Relaxed surfaces of Ti2MoFe6 (R-3m)

Miller indices refer to the conventional cell with roughly a = 4.8 Å, c = 35.3 Å. A slab's termination, or an adsorbate's site, needn't be the most stable one. Unless it was free, the lattice is the bulk crystal's, which may come from another functional.

A (0001) slab (12 Fe, 2 Mo and 4 Ti atoms, net moment 25.8 μB), relaxed in r2SCAN with the first 8 atoms held:
18
Lattice="4.8195 0 0 -2.4097 4.1738 0 0 0 25.9926" pbc="T T F"
Mo 0 2.783 10.805
Fe 0 0 11.284
Ti 2.41 1.391 11.721
Fe 0 1.391 13.252
Fe -1.205 3.478 13.252
Fe 1.205 3.478 13.252
Ti 2.41 1.391 14.782
Fe 0 2.783 15.219
Fe 0 0 7.384
Ti 0 2.783 8.029
Fe 1.222 0.706 9.304
Fe 3.597 0.706 9.304
Fe 2.41 2.763 9.304
Mo 0 0 15.69
Fe 2.41 0.014 17.201
Fe 1.217 2.08 17.201
Fe 3.603 2.08 17.201
Ti 0 0 18.364

A (0001) slab (24 Fe, 4 Mo and 8 Ti atoms, net moment 51.5 μB), relaxed in r2SCAN:
36
Lattice="4.8195 0 0 0 8.3475 0 0 0 26.5032" pbc="T T F"
Fe 0 8.299 7.425
Ti 0 2.769 8.104
Ti 2.41 6.975 8.069
Fe 1.227 0.704 9.34
Fe 3.593 0.704 9.34
Fe 2.41 2.771 9.273
Fe 1.195 4.873 9.283
Fe 3.624 4.873 9.283
Fe 0 6.919 9.332
Mo 0 2.795 10.816
Mo 2.41 6.947 10.835
Fe 0 0.002 11.301
Fe 2.41 4.169 11.261
Ti 2.41 1.395 11.72
Ti 0 5.563 11.73
Fe 1.206 3.483 13.248
Fe 3.614 3.483 13.248
Fe 0 1.391 13.252
Fe 2.41 5.565 13.252
Fe 1.206 7.647 13.256
Fe 3.614 7.647 13.256
Ti 2.41 1.387 14.783
Ti 0 5.567 14.773
Fe 0 2.78 15.202
Fe 2.41 6.961 15.242
Mo 2.41 4.183 15.668
Mo 0 8.335 15.688
Fe 2.41 0.012 17.23
Fe 1.227 2.079 17.163
Fe 3.593 2.079 17.163
Fe 0 4.211 17.171
Fe 1.195 6.257 17.22
Fe 3.624 6.257 17.22
Ti 0 0.014 18.399
Ti 2.41 4.155 18.434
Fe 0 2.831 19.078

A (10-11) slab (36 Fe, 6 Mo and 12 Ti atoms, net moment 79.3 μB), relaxed in r2SCAN with the first 18 atoms held:
54
Lattice="4.8195 0 0 -2.4097 11.8849 0 0 0 26.5637" pbc="T T F"
Ti 2.41 5.517 11.495
Fe 0 4.074 11.647
Mo 2.41 2.593 11.84
Fe -1.221 8.052 11.887
Fe 1.221 8.052 11.887
Fe 0 10.094 12.356
Fe 1.205 0.244 12.817
Fe 3.615 0.244 12.817
Fe 0 6.187 12.817
Fe 0 2.28 13.278
Fe 1.221 4.322 13.747
Fe 3.599 4.322 13.747
Mo 2.41 9.781 13.794
Fe 0 8.299 13.987
Ti 2.41 6.857 14.139
Ti 2.41 2.008 14.71
Fe 0 0.489 14.89
Ti 0 10.854 15.069
Fe 2.41 3.46 7.406
Ti 0 4.99 7.495
Fe -1.169 7.499 7.752
Fe 1.169 7.499 7.752
Mo 0 2.138 8.037
Fe 2.41 9.592 8.178
Fe 2.41 5.632 8.601
Fe -1.236 11.62 8.681
Fe 1.236 11.62 8.681
Fe 2.41 1.755 9.104
Fe 1.202 3.815 9.633
Fe 3.617 3.815 9.633
Mo 0 9.29 9.608
Fe 2.41 7.789 9.818
Ti 0 6.373 10.017
Ti 0 1.491 10.636
Fe 0 11.872 10.74
Ti 2.41 10.349 10.925
Ti 0 5.996 15.644
Fe 2.41 4.562 15.828
Mo 0 3.092 15.961
Fe -1.194 8.512 16.037
Fe 1.194 8.512 16.037
Fe 2.41 10.555 16.472
Fe 1.211 0.723 16.944
Fe 3.609 0.723 16.944
Fe 2.41 6.678 17.058
Fe 2.41 2.762 17.489
Mo 0 10.261 17.805
Fe 1.154 4.808 17.944
Fe 3.666 4.808 17.944
Ti 0 7.389 18.226
Fe 2.41 8.803 18.22
Ti 0 2.401 18.658
Ti 2.41 11.271 18.961
Fe 2.41 0.842 19.058

A (01-12) slab (36 Fe, 6 Mo and 12 Ti atoms, net moment 78.5 μB), relaxed in r2SCAN with the first 18 atoms held:
54
Lattice="4.8195 0 0 0 12.1267 0 0 0 26.3356" pbc="T T F"
Ti 2.41 7.764 11.412
Fe 1.221 5.261 11.527
Fe 3.599 5.261 11.527
Fe 0 3.19 11.764
Fe 0 9.254 11.764
Fe 1.221 1.12 12
Fe 3.599 1.12 12
Ti 2.41 10.743 12.115
Fe 0 7.02 12.666
Ti 2.41 3.368 13.235
Fe 0 4.776 13.586
Mo 0 11.316 13.679
Fe 1.205 8.775 13.795
Fe 3.615 8.775 13.795
Mo 2.41 6.234 13.91
Fe 2.41 0.647 14.004
Ti 0 2.055 14.355
Fe 2.41 10.53 14.923
Fe 1.177 6.26 7.461
Fe 3.642 6.26 7.461
Ti 0 8.742 7.59
Fe 2.41 4.075 7.707
Fe 2.41 10.384 7.701
Fe 1.231 1.957 7.94
Fe 3.588 1.957 7.94
Ti 0 11.71 8.292
Fe 2.41 8.025 8.552
Ti 0 4.316 9.07
Fe 2.41 5.732 9.494
Mo 2.41 0.152 9.682
Fe 1.214 9.746 9.749
Fe 3.605 9.746 9.749
Fe 0 1.636 9.934
Mo 0 7.174 9.873
Ti 2.41 3.02 10.287
Fe 0 11.489 10.9
Ti 0 6.835 15.423
Fe 1.2 4.315 15.588
Fe 3.619 4.315 15.588
Fe 2.41 8.291 15.841
Fe 2.41 2.257 15.855
Fe 1.182 0.158 16.055
Fe 3.637 0.158 16.055
Ti 0 9.771 16.126
Fe 2.41 6.065 16.808
Ti 0 2.35 17.259
Mo 2.41 10.345 17.628
Mo 0 5.3 17.658
Fe 2.41 3.802 17.782
Fe 1.177 7.849 17.873
Fe 3.643 7.849 17.873
Fe 0 11.814 18.1
Ti 2.41 0.972 18.272
Fe 0 9.681 18.918

A (10-14) slab (36 Fe, 6 Mo and 12 Ti atoms, net moment 80.3 μB), relaxed in r2SCAN with the first 21 atoms held:
54
Lattice="4.8195 0 0 0 13.0493 0 0 0 25.8217" pbc="T T F"
Fe 1.189 3.271 10.921
Fe 3.631 3.271 10.921
Fe 2.41 1.186 11.125
Fe 1.205 12.159 11.335
Fe 3.615 12.159 11.335
Fe 0 10.083 11.545
Fe 1.221 7.998 11.749
Fe 3.599 7.998 11.749
Ti 2.41 5.469 12.182
Ti 0 1.384 12.57
Fe 0 4.15 12.784
Mo 2.41 10.243 13.008
Fe 2.41 0 13.223
Fe 0 6.525 13.223
Mo 2.41 2.806 13.438
Fe 0 8.9 13.661
Ti 0 11.665 13.875
Ti 2.41 7.58 14.263
Fe 1.221 5.051 14.697
Fe 3.599 5.051 14.697
Fe 0 2.966 14.9
Fe 1.221 10.484 7.595
Fe 3.599 10.484 7.595
Fe 0 12.86 7.633
Fe 2.41 8.385 7.819
Fe 1.172 6.191 7.981
Fe 3.648 6.191 7.981
Ti 0 3.654 8.518
Fe 2.41 2.218 8.894
Ti 2.41 12.58 8.922
Mo 0 8.455 9.21
Fe 2.41 4.674 9.371
Fe 0 11.296 9.433
Mo 0 1.055 9.783
Fe 2.41 7.098 9.869
Ti 2.41 9.857 10.136
Ti 0 5.816 10.49
Fe 1.2 0.907 15.119
Fe 3.619 0.907 15.119
Fe 2.41 11.851 15.307
Fe 1.197 9.764 15.541
Fe 3.623 9.764 15.541
Ti 0 7.272 15.921
Ti 2.41 3.153 16.272
Fe 2.41 5.847 16.646
Mo 0 12.027 16.649
Mo 0 4.68 16.994
Fe 0 1.875 17.091
Fe 2.41 8.301 17.091
Ti 2.41 0.316 17.452
Fe 2.41 10.759 17.508
Ti 0 9.367 17.922
Fe 1.16 6.764 18.44
Fe 3.659 6.764 18.44

A (11-20) slab (60 Fe, 10 Mo and 20 Ti atoms, net moment 129.3 μB), relaxed in r2SCAN with the first 36 atoms held:
90
Lattice="8.3475 0 0 2.7825 11.8032 0 0 0 25.5598" pbc="T T F"
Fe 4.86 3.94 10.949
Fe 6.27 7.863 10.949
Fe 2.087 0 10.965
Fe 6.261 0 10.965
Fe 9.034 3.94 10.981
Fe 2.096 7.863 10.981
Fe 4.174 0 12.169
Ti 8.348 1.53 12.169
Fe 5.565 1.967 12.169
Mo 2.783 2.447 12.169
Fe 6.975 3.94 12.169
Ti 2.783 5.391 12.169
Fe 5.565 5.902 12.169
Ti 8.348 6.412 12.169
Fe 4.155 7.863 12.169
Mo 8.348 9.357 12.169
Fe 5.565 9.836 12.169
Ti 2.783 10.273 12.169
Fe 2.087 0 13.374
Fe 6.261 0 13.374
Fe 4.86 3.94 13.39
Fe 9.034 3.94 13.358
Fe 2.096 7.863 13.358
Fe 6.27 7.863 13.39
Fe 0 0 14.579
Ti 4.174 1.53 14.579
Fe 1.391 1.967 14.579
Mo 6.956 2.447 14.579
Fe 2.801 3.94 14.579
Ti 6.956 5.391 14.579
Fe 1.391 5.902 14.579
Ti 4.174 6.412 14.579
Fe 8.329 7.863 14.579
Mo 4.174 9.357 14.579
Fe 9.739 9.836 14.579
Ti 6.956 10.273 14.579
Fe 4.174 0 7.334
Fe 5.565 5.902 7.341
Fe 5.568 1.996 7.377
Fe 7.039 3.972 7.368
Fe 4.091 7.831 7.368
Fe 5.562 9.807 7.377
Ti 2.78 5.364 7.462
Ti 8.35 6.439 7.462
Ti 8.346 1.538 7.564
Ti 2.784 10.265 7.564
Mo 2.866 2.422 7.703
Mo 8.265 9.381 7.703
Fe 9.073 3.932 8.441
Fe 2.058 7.872 8.441
Fe 2.076 0.004 8.48
Fe 4.849 3.957 8.519
Fe 6.281 7.846 8.519
Fe 9.054 11.799 8.48
Fe 1.391 5.902 9.749
Fe 0 0 9.774
Ti 4.212 1.504 9.818
Fe 1.399 1.961 9.794
Mo 6.945 2.465 9.768
Fe 2.803 3.949 9.803
Ti 6.949 5.373 9.771
Ti 4.181 6.43 9.771
Fe 8.327 7.854 9.803
Mo 4.185 9.339 9.768
Fe 9.731 9.842 9.794
Ti 6.918 10.299 9.818
Fe 6.246 0.012 15.8
Fe 4.907 3.946 15.802
Fe 6.223 7.857 15.802
Fe 4.884 11.791 15.8
Fe 9.027 3.936 15.861
Fe 2.103 7.867 15.861
Mo 2.806 2.424 16.834
Mo 8.324 9.379 16.834
Ti 8.291 1.522 16.863
Ti 2.797 5.439 16.929
Ti 8.333 6.364 16.929
Ti 2.839 10.281 16.863
Fe 4.174 0 17.047
Fe 5.556 1.946 17.062
Fe 6.984 3.939 17.096
Fe 5.565 5.902 17.116
Fe 4.146 7.864 17.096
Fe 5.574 9.857 17.062
Fe 1.914 0.296 18.135
Fe 9.216 11.507 18.135
Fe 1.137 3.743 18.174
Fe 4.501 3.9 18.196
Fe 6.629 7.903 18.196
Fe 9.993 8.06 18.174

A (10-17) slab (48 Fe, 8 Mo and 16 Ti atoms, net moment 102.7 μB), relaxed in r2SCAN with the first 28 atoms held:
72
Lattice="4.8195 0 0 -2.4097 15.3023 0 0 0 27.1999" pbc="T T F"
Fe -1.189 9.936 11.235
Fe 1.189 9.936 11.235
Mo 0 1.904 11.537
Fe 2.41 7.965 11.947
Ti 2.41 12.377 11.915
Ti 2.41 3.497 12.027
Fe 2.41 0.764 12.502
Fe 1.205 6.005 12.663
Fe 3.615 6.005 12.663
Fe 0 13.656 12.663
Fe 0 11.246 12.824
Ti 0 8.514 13.299
Fe 0 4.045 13.379
Ti 2.41 14.936 13.411
Mo 2.41 10.106 13.789
Fe 1.221 2.075 14.091
Fe 3.599 2.075 14.091
Fe 2.41 7.333 14.273
Fe -1.221 12.592 14.455
Fe 1.221 12.592 14.455
Mo 2.41 4.561 14.757
Ti 0 15.033 15.134
Ti 0 6.153 15.247
Fe 0 10.622 15.167
Fe 0 3.42 15.722
Fe 0 1.01 15.882
Fe -1.205 8.662 15.882
Fe 1.205 8.662 15.882
Fe -1.162 12.155 7.667
Fe 1.162 12.155 7.667
Fe 2.41 1.748 7.811
Mo 2.41 4.79 7.752
Fe 1.19 7.23 8.034
Fe 3.629 7.23 8.034
Mo 0 14.515 8.574
Fe 0 5.284 8.729
Ti 0 9.715 8.706
Ti 0 0.901 8.889
Fe 2.41 13.49 9.178
Fe 1.193 3.319 9.42
Fe 3.627 3.319 9.42
Fe 2.41 11.02 9.366
Fe 2.41 8.57 9.582
Ti 2.41 5.861 10.146
Fe 2.41 1.409 10.165
Ti 0 12.25 10.23
Mo 0 7.432 10.558
Fe -1.23 14.729 10.889
Fe 1.23 14.729 10.889
Fe 0 4.665 11.046
Fe 2.41 13.91 16.07
Ti 2.41 11.202 16.489
Ti 2.41 2.292 16.608
Fe 2.41 6.707 16.61
Mo 0 12.782 16.983
Fe 1.204 4.731 17.318
Fe 3.615 4.731 17.318
Fe 0 9.983 17.518
Fe -1.195 15.276 17.727
Fe 1.195 15.276 17.727
Mo 0 7.178 17.856
Ti 0 2.4 18.303
Ti 2.41 8.891 18.345
Fe 2.41 13.205 18.405
Fe 2.41 6.257 19.007
Fe 2.41 3.719 19.145
Fe -1.195 11.26 19.131
Fe 1.195 11.26 19.131
Fe 2.41 1.331 19.282
Ti 0 13.688 19.492
Ti 0 5.076 19.608
Fe 0 8.9 19.656

A (01-15) slab (36 Fe, 6 Mo and 12 Ti atoms, net moment 76.6 μB), relaxed in r2SCAN with the first 22 atoms held:
54
Lattice="4.8195 0 0 2.4097 13.7006 0 0 0 25.3469" pbc="T T F"
Fe 2.41 12.16 10.733
Ti 4.819 1.286 10.805
Fe 2.41 9.744 10.946
Fe 2.41 7.343 11.145
Fe 2.41 4.942 11.345
Ti 4.819 13.4 11.485
Fe 2.41 2.526 11.558
Ti 4.819 8.661 11.922
Mo 4.819 3.822 12.3
Fe 3.631 11.086 12.555
Fe 6.008 11.086 12.555
Fe 1.205 6.283 12.943
Fe 3.615 6.283 12.943
Fe 2.41 13.134 12.943
Fe 1.221 1.481 13.332
Fe 3.599 1.481 13.332
Mo 2.41 8.744 13.586
Ti 2.41 3.905 13.964
Fe 4.819 10.041 14.329
Ti 4.819 12.867 14.401
Fe 4.819 7.625 14.542
Fe 4.819 5.224 14.741
Fe 4.819 11.851 7.458
Fe 4.819 9.528 7.576
Fe 4.819 6.986 7.778
Fe 4.819 4.686 7.961
Ti 4.819 1.796 8.089
Ti 2.41 10.752 8.441
Mo 2.41 5.949 8.852
Fe 3.612 13.215 8.959
Fe 6.027 13.215 8.959
Fe 2.41 1.556 9.273
Fe 3.618 8.379 9.306
Fe 6.021 8.379 9.306
Fe 1.194 3.623 9.7
Fe 3.626 3.623 9.7
Mo 4.819 10.883 10.034
Ti 4.819 6.026 10.468
Fe 4.819 2.884 14.956
Ti 2.41 11.247 15.037
Fe 4.819 0.407 15.152
Ti 2.41 6.511 15.314
Mo 2.41 1.71 15.834
Fe 3.582 8.898 16.267
Fe 6.057 8.898 16.267
Fe 1.249 4.283 16.627
Fe 3.57 4.283 16.627
Fe 4.819 11.044 16.563
Mo 4.819 6.642 16.894
Fe 3.62 13.091 16.932
Fe 6.019 13.091 16.932
Ti 4.819 1.882 17.269
Fe 2.41 6.742 17.666
Ti 2.41 10.722 17.77

A (11-29) slab (60 Fe, 10 Mo and 20 Ti atoms, net moment 131 μB), relaxed in r2SCAN with the first 33 atoms held:
90
Lattice="8.3475 0 0 -1.3913 13.8411 0 0 0 24.217" pbc="T T F"
Fe 6.956 2.514 10.699
Fe 5.584 7.133 10.702
Fe 6.938 11.736 10.696
Ti 2.783 3.819 11.498
Ti 1.391 8.37 11.46
Mo 2.783 13.01 11.476
Fe 0.696 1.884 11.727
Fe 4.869 1.884 11.727
Fe 0 4.191 11.727
Fe 3.469 6.495 11.743
Fe 7.643 6.512 11.716
Fe 4.174 8.805 11.727
Fe 0.705 11.098 11.737
Fe 4.879 11.115 11.71
Fe 0 13.419 11.726
Mo 5.565 4.6 11.977
Ti 6.956 9.24 11.993
Ti 5.565 13.791 11.955
Fe 2.783 1.255 12.754
Fe 1.41 5.874 12.757
Fe 2.764 10.477 12.751
Ti 5.565 7.111 13.515
Mo 6.956 11.751 13.531
Ti 6.956 2.56 13.553
Fe 0.696 0.626 13.781
Fe 4.869 0.626 13.781
Fe 4.174 2.933 13.782
Fe 7.643 5.236 13.798
Fe 3.469 5.253 13.771
Fe 0 7.546 13.781
Fe 4.879 9.84 13.792
Fe 0.705 9.857 13.765
Fe 4.174 12.16 13.781
Fe 5.009 4.499 7.525
Ti 1.472 10.865 7.491
Fe 1.329 2.037 7.596
Fe 0.61 4.428 7.635
Ti 2.685 6.253 7.579
Fe -0.13 6.703 7.552
Fe 3.646 8.94 7.587
Fe 7.364 9.047 7.589
Fe 4.25 11.288 7.555
Fe 0.699 13.616 7.57
Fe 5.001 13.705 7.572
Mo 4.092 1.644 7.701
Ti 6.948 11.83 8.036
Ti 6.982 2.488 8.069
Mo 5.543 7.078 8.137
Fe 2.785 3.76 8.549
Fe 1.395 8.399 8.525
Fe 2.793 12.97 8.558
Mo 0.019 0.418 9.465
Ti 6.97 5.086 9.525
Ti 5.556 9.667 9.471
Fe -0.008 10.064 9.614
Fe 0.733 12.387 9.628
Fe 5.576 0.824 9.67
Fe 0.721 3.145 9.653
Fe 4.878 3.155 9.659
Fe 4.167 5.421 9.663
Fe -0.685 7.767 9.675
Fe 3.43 7.781 9.652
Fe 4.865 12.354 9.661
Ti 2.779 1.198 9.942
Mo 1.375 5.868 9.957
Ti 2.79 10.5 9.975
Mo 1.377 3.337 14.011
Ti 2.794 7.967 14.027
Ti 1.368 12.525 13.973
Fe 6.932 9.207 14.837
Fe 5.581 13.835 14.845
Fe 5.58 4.638 14.86
Ti 1.465 5.81 15.546
Mo 2.726 10.5 15.476
Ti 2.734 1.253 15.551
Fe -0.002 1.729 15.841
Mo 5.63 2.119 15.785
Fe 0.708 8.527 15.846
Fe 0 10.92 15.845
Fe 3.494 3.907 15.874
Fe 7.693 4.026 15.876
Fe 4.17 6.356 15.865
Fe 4.823 8.655 15.875
Ti 5.541 11.308 15.912
Fe -0.661 13.191 15.851
Fe 3.463 13.225 15.862
Ti 6.919 6.678 15.988
Fe 1.431 3.347 16.815
Fe 2.764 8.074 16.805
Fe 1.464 12.509 16.793

A (0 1 -1 11) slab (48 Fe, 8 Mo and 16 Ti atoms, net moment 104.8 μB), relaxed in r2SCAN with the first 28 atoms held:
72
Lattice="4.8195 0 0 2.4097 19.3267 0 0 0 24.4647" pbc="T T F"
Fe 2.41 7.109 10.6
Mo 4.819 5.714 11.071
Fe 1.221 3.157 11.157
Fe 3.599 3.157 11.157
Ti 2.41 0.611 11.288
Fe 2.41 9.412 11.309
Ti 2.41 18.212 11.329
Mo 4.819 13.109 11.547
Fe 3.599 15.667 11.461
Fe 6.04 15.667 11.461
Fe 2.41 11.715 12.017
Fe 4.819 1.482 12.448
Ti 4.819 10.346 12.52
Ti 2.41 5.172 12.646
Fe 1.205 7.759 12.583
Fe 3.615 7.759 12.583
Fe 4.819 17.423 12.583
Fe 2.41 14.036 12.718
Fe 4.819 3.804 13.149
Mo 2.41 2.409 13.62
Fe 3.599 19.179 13.706
Fe 6.04 19.179 13.706
Ti 2.41 16.633 13.837
Fe 4.819 6.107 13.858
Ti 4.819 14.907 13.878
Fe 3.631 12.362 14.01
Fe 6.008 12.362 14.01
Mo 2.41 9.804 14.096
Fe 4.819 8.171 7.397
Fe 2.41 4.374 7.502
Fe 3.581 14.389 7.504
Fe 6.058 14.389 7.504
Fe 4.819 1.634 7.647
Ti 2.41 11.79 7.742
Ti 4.819 16.851 7.689
Fe 4.819 10.371 8.017
Fe 1.196 6.469 8.573
Fe 3.623 6.469 8.573
Mo 2.41 9.006 8.606
Fe 4.819 12.697 8.714
Ti 4.819 3.994 8.826
Fe 3.6 18.964 8.801
Fe 6.039 18.964 8.801
Ti 2.41 2.183 8.878
Mo 2.41 16.394 9.057
Fe 4.819 14.986 9.48
Fe 2.41 4.794 9.868
Fe 4.819 1.379 9.98
Fe 3.624 11.054 10.029
Fe 6.015 11.054 10.029
Ti 2.41 13.665 10.022
Ti 4.819 8.448 10.146
Fe 4.819 17.388 10.168
Fe 4.819 8.454 14.572
Ti 2.41 7.096 14.852
Fe 4.819 17.506 15.029
Ti 4.819 1.947 15.171
Fe 1.233 4.483 15.224
Fe 3.586 4.483 15.224
Fe 2.41 14.091 15.248
Fe 4.819 10.708 15.429
Fe 2.41 0.513 15.774
Mo 2.41 18.376 15.835
Ti 4.819 13.269 16.23
Mo 4.819 6.523 16.338
Ti 2.41 11.413 16.261
Fe 3.618 15.876 16.265
Fe 6.021 15.876 16.265
Fe 2.41 2.795 16.388
Fe 1.257 8.873 16.607
Fe 3.563 8.873 16.607
Fe 2.41 6.119 17.034

A (01-18) slab (48 Fe, 8 Mo and 16 Ti atoms, net moment 103 μB), relaxed in r2SCAN with the first 28 atoms held:
72
Lattice="4.8195 0 0 0 16.2232 0 0 0 27.1591" pbc="T T F"
Ti 0 9.383 11.323
Fe 1.221 0.474 11.541
Fe 3.599 0.474 11.541
Fe 2.41 5.708 11.708
Fe 2.41 8.111 12.036
Mo 0 14.185 12.027
Fe 0 2.385 12.373
Fe 2.41 10.496 12.373
Mo 0 6.807 12.719
Fe 2.41 12.882 12.711
Fe 2.41 15.285 13.039
Fe 1.221 4.295 13.206
Fe 3.599 4.295 13.206
Ti 0 11.61 13.423
Ti 2.41 1.802 13.736
Fe 1.205 9.065 13.892
Fe 3.615 9.065 13.892
Ti 0 0.104 14.047
Ti 2.41 6.52 14.36
Fe 1.189 13.834 14.577
Fe 3.631 13.834 14.577
Fe 0 2.844 14.745
Fe 0 5.247 15.072
Mo 2.41 11.322 15.064
Fe 0 7.633 15.41
Fe 2.41 15.745 15.41
Fe 0 10.019 15.747
Mo 2.41 3.944 15.756
Ti 0 1.046 7.637
Fe 1.241 14.818 7.828
Fe 3.578 14.818 7.828
Ti 0 5.744 8.167
Fe 1.214 3.301 8.496
Fe 3.606 3.301 8.496
Ti 2.41 12.295 8.465
Fe 0 8.598 8.625
Fe 0 10.917 8.972
Mo 2.41 0.821 9.069
Fe 2.41 5.208 9.278
Fe 0 13.33 9.286
Fe 0 15.704 9.69
Mo 2.41 9.644 9.772
Fe 0 1.94 10.023
Fe 1.195 7.178 10.119
Fe 3.625 7.178 10.119
Ti 2.41 14.49 10.436
Ti 0 4.675 10.744
Fe 1.198 11.917 10.845
Fe 3.622 11.917 10.845
Ti 2.41 2.986 11.022
Fe 0 12.402 16.089
Fe 1.201 1.442 16.231
Fe 3.618 1.442 16.231
Ti 2.41 8.766 16.369
Ti 0 15.091 16.742
Fe 1.208 6.218 16.979
Fe 3.611 6.218 16.979
Ti 2.41 13.446 17.023
Ti 0 3.712 17.363
Fe 1.215 10.941 17.65
Fe 3.605 10.941 17.65
Fe 2.41 16.191 17.79
Mo 0 8.492 17.966
Fe 2.41 2.37 18.173
Mo 0 0.967 18.442
Fe 2.41 4.721 18.423
Fe 0 12.894 18.482
Fe 2.41 7.235 18.777
Fe 2.41 9.503 19.108
Fe 1.209 14.787 19.271
Fe 3.61 14.787 19.271
Ti 2.41 12.327 19.572

A (1 0 -1 10) slab (48 Fe, 8 Mo and 16 Ti atoms, net moment 102.1 μB), relaxed in r2SCAN with the first 27 atoms held:
72
Lattice="4.8195 0 0 0 18.2449 0 0 0 25.2992" pbc="T T F"
Mo 2.41 13.672 10.618
Fe 1.221 16.237 10.835
Fe 3.599 16.237 10.835
Fe 2.41 4.249 11
Ti 0 0.514 11.073
Fe 0 7.634 11.283
Fe 2.41 1.906 11.583
Fe 2.41 11.028 11.583
Fe 0 14.423 11.883
Ti 0 3.297 12.094
Fe 2.41 17.807 12.167
Fe 1.221 5.82 12.332
Fe 3.599 5.82 12.332
Mo 2.41 8.384 12.549
Ti 0 10.038 12.75
Fe 1.205 12.619 12.933
Fe 3.615 12.619 12.933
Ti 2.41 15.201 13.117
Mo 0 16.854 13.318
Fe 1.189 1.174 13.535
Fe 3.631 1.174 13.535
Fe 0 7.432 13.7
Ti 2.41 3.697 13.773
Fe 2.41 10.816 13.984
Fe 0 5.088 14.284
Fe 0 14.211 14.284
Fe 2.41 17.605 14.583
Ti 0 3.876 7.602
Fe 1.208 6.305 7.582
Fe 3.611 6.305 7.582
Ti 2.41 8.879 7.903
Fe 1.212 13.032 8.126
Fe 3.608 13.032 8.126
Fe 0 1.03 8.277
Mo 0 10.558 8.251
Ti 2.41 15.507 8.501
Fe 2.41 4.496 8.587
Fe 0 7.907 8.835
Fe 0 16.984 8.838
Fe 2.41 11.241 9.117
Ti 2.41 0.117 9.431
Fe 0 14.623 9.433
Fe 1.193 2.609 9.602
Fe 3.626 2.609 9.602
Mo 0 5.217 9.892
Ti 2.41 6.844 10.089
Fe 1.214 9.447 10.27
Fe 3.606 9.447 10.27
Ti 0 12.055 10.472
Ti 2.41 6.471 14.773
Fe 0 2.729 14.917
Fe 1.194 9.001 15.046
Fe 3.625 9.001 15.046
Mo 0 11.609 15.236
Ti 2.41 13.205 15.381
Fe 1.198 15.833 15.648
Fe 3.622 15.833 15.648
Ti 0 0.032 15.707
Mo 2.41 1.822 15.854
Fe 1.221 4.314 16.266
Fe 3.598 4.314 16.266
Ti 0 6.871 16.422
Fe 2.41 10.64 16.425
Fe 0 14.031 16.675
Fe 2.41 8.26 17.038
Fe 2.41 17.718 16.991
Fe 0 2.087 17.207
Ti 0 9.767 17.362
Fe 2.41 5.98 17.509
Mo 2.41 14.678 17.557
Fe 1.191 12.244 17.71
Fe 3.629 12.244 17.71

A (11-23) slab (60 Fe, 10 Mo and 20 Ti atoms, net moment 132.9 μB), relaxed in r2SCAN with the first 32 atoms held:
90
Lattice="8.3475 0 0 -1.3913 12.0467 0 0 0 26.199" pbc="T T F"
Ti 0 6.283 10.994
Fe 4.155 7.704 11.284
Mo 0 9.168 11.583
Fe 0.686 3.623 11.664
Fe 4.86 3.617 11.695
Fe 5.565 9.637 11.679
Ti 2.783 10.065 11.766
Fe 6.956 11.565 12.072
Ti 4.174 1.017 12.378
Fe 2.096 7.466 12.449
Fe 1.391 1.446 12.466
Fe 6.27 7.46 12.48
Mo 6.956 1.915 12.561
Fe 2.801 3.379 12.86
Ti 6.956 4.8 13.15
Fe 1.391 5.3 13.253
Fe 0.696 11.324 13.253
Fe 4.869 11.324 13.253
Ti 4.174 5.801 13.355
Fe -0.018 7.222 13.645
Mo 4.174 8.686 13.944
Fe 4.86 3.141 14.025
Fe 1.391 9.155 14.04
Fe 0.686 3.135 14.056
Ti 6.956 9.583 14.127
Fe 2.783 11.083 14.433
Ti 0 0.535 14.739
Fe 5.565 0.964 14.827
Fe 2.096 6.978 14.841
Fe 6.27 6.984 14.81
Mo 2.783 1.433 14.922
Fe 6.975 2.897 15.221
Fe -0.015 0.489 7.41
Fe 1.411 2.427 7.79
Fe 2.452 8.479 7.774
Fe 5.857 8.673 7.826
Ti 4.223 1.973 7.878
Mo 7.015 2.731 8.075
Fe 2.883 4.353 8.122
Fe 1.428 6.269 8.417
Fe 6.307 0.142 8.507
Fe 2.084 0.286 8.529
Ti 6.946 5.731 8.511
Ti 4.161 6.745 8.733
Fe -0.037 8.179 8.807
Fe 4.908 4.103 9.239
Fe 0.684 4.157 9.283
Fe 1.412 10.111 9.29
Mo 4.14 9.655 9.41
Ti 7.008 10.596 9.421
Fe 2.79 12.023 9.698
Fe 6.295 7.965 10.029
Ti 0.015 1.518 10.059
Fe 5.577 1.898 10.132
Fe 2.05 7.916 10.1
Mo 2.786 2.435 10.222
Fe 6.981 3.858 10.509
Ti 2.769 5.264 10.788
Fe 5.565 5.784 10.885
Fe 0.707 11.8 10.876
Fe 4.888 11.804 10.9
Ti 2.765 4.316 15.498
Fe 5.565 4.823 15.626
Fe 0.68 10.845 15.639
Fe 4.855 10.833 15.621
Ti 0.005 5.343 15.721
Fe 4.151 6.732 15.978
Mo 0.017 8.184 16.264
Fe 0.717 2.671 16.413
Fe 5.571 8.696 16.379
Ti 2.773 9.096 16.407
Fe 4.831 2.646 16.465
Fe 6.944 10.622 16.852
Ti 4.14 0.07 16.985
Mo 6.961 0.924 17.109
Fe 1.374 0.479 17.228
Fe 2.07 6.433 17.207
Fe 6.243 6.51 17.3
Fe 2.803 2.408 17.687
Ti 6.964 3.858 17.769
Ti 4.161 4.783 17.99
Fe 0.828 10.347 17.995
Fe 4.737 10.337 18.013
Fe 1.352 4.314 18.092
Mo 4.198 7.623 18.314
Fe -0.044 6.282 18.373
Ti 7.117 8.689 18.576
Fe 5.284 2.006 18.695
Fe 0.306 2.109 18.74
Fe 1.549 8.194 18.659
